Relaxed crystal structures

SrPd2Ge2 (I4/mmm), relaxed in PBEsol:
{"group": "I4/mmm", "cell": {"a": 4.367, "c": 10.194}, "sites": [["Sr", "2a", 0, 0, 0], ["Pd", "4d", 0, 0.5, 0.25], ["Ge", "4e", 0, 0, 0.3708]]}

SrMg2Pd2 (I4/mmm), relaxed in r2SCAN:
{"group": "I4/mmm", "cell": {"a": 4.766, "c": 10.195}, "sites": [["Sr", "2a", 0, 0, 0], ["Pd", "4d", 0, 0.5, 0.25], ["Mg", "4e", 0, 0, 0.3485]]}

SrPd2Sn2 (I4/mmm), relaxed in r2SCAN:
{"group": "I4/mmm", "cell": {"a": 4.697, "c": 10.819}, "sites": [["Sr", "2a", 0, 0, 0], ["Pd", "4d", 0, 0.5, 0.25], ["Sn", "4e", 0, 0, 0.3642]]}

SrPd2Bi2 (I4/mmm), relaxed in r2SCAN:
{"group": "I4/mmm", "cell": {"a": 4.801, "c": 11.37}, "sites": [["Sr", "2a", 0, 0, 0], ["Pd", "4d", 0, 0.5, 0.25], ["Bi", "4e", 0, 0, 0.3649]]}

Sr2Pd2Al (I4/mmm), relaxed in r2SCAN:
{"group": "I4/mmm", "cell": {"a": 5.99, "c": 7.597}, "sites": [["Al", "2a", 0, 0, 0], ["Sr", "4d", 0, 0.5, 0.25], ["Pd", "4e", 0, 0, 0.3203]]}

SrPd2Pb2 (I4/mmm), relaxed in r2SCAN:
{"group": "I4/mmm", "cell": {"a": 4.891, "c": 10.835}, "sites": [["Sr", "2a", 0, 0, 0], ["Pd", "4d", 0, 0.5, 0.25], ["Pb", "4e", 0, 0, 0.3587]]}

SrPd2Sn2 (P4/nmm), relaxed in r2SCAN:
{"group": "P4/nmm", "origin": 2, "cell": {"a": 4.63, "c": 10.855}, "sites": [["Sr", "2c", 0.25, 0.25, 0.2453], ["Pd", "2a", 0.75, 0.25, 0], ["Sn", "2c", 0.25, 0.25, 0.8783], ["Sn", "2b", 0.75, 0.25, 0.5], ["Pd", "2c", 0.25, 0.25, 0.6315]]}

SrPd2Tl2 (I4/mmm), relaxed in r2SCAN:
{"group": "I4/mmm", "cell": {"a": 4.966, "c": 10.228}, "sites": [["Sr", "2a", 0, 0, 0], ["Pd", "4d", 0, 0.5, 0.25], ["Tl", "4e", 0, 0, 0.3552]]}

SrPd2Si2 (I4/mmm), relaxed in PBEsol:
{"group": "I4/mmm", "cell": {"a": 4.272, "c": 9.911}, "sites": [["Sr", "2a", 0, 0, 0], ["Pd", "4d", 0, 0.5, 0.25], ["Si", "4e", 0, 0, 0.3735]]}
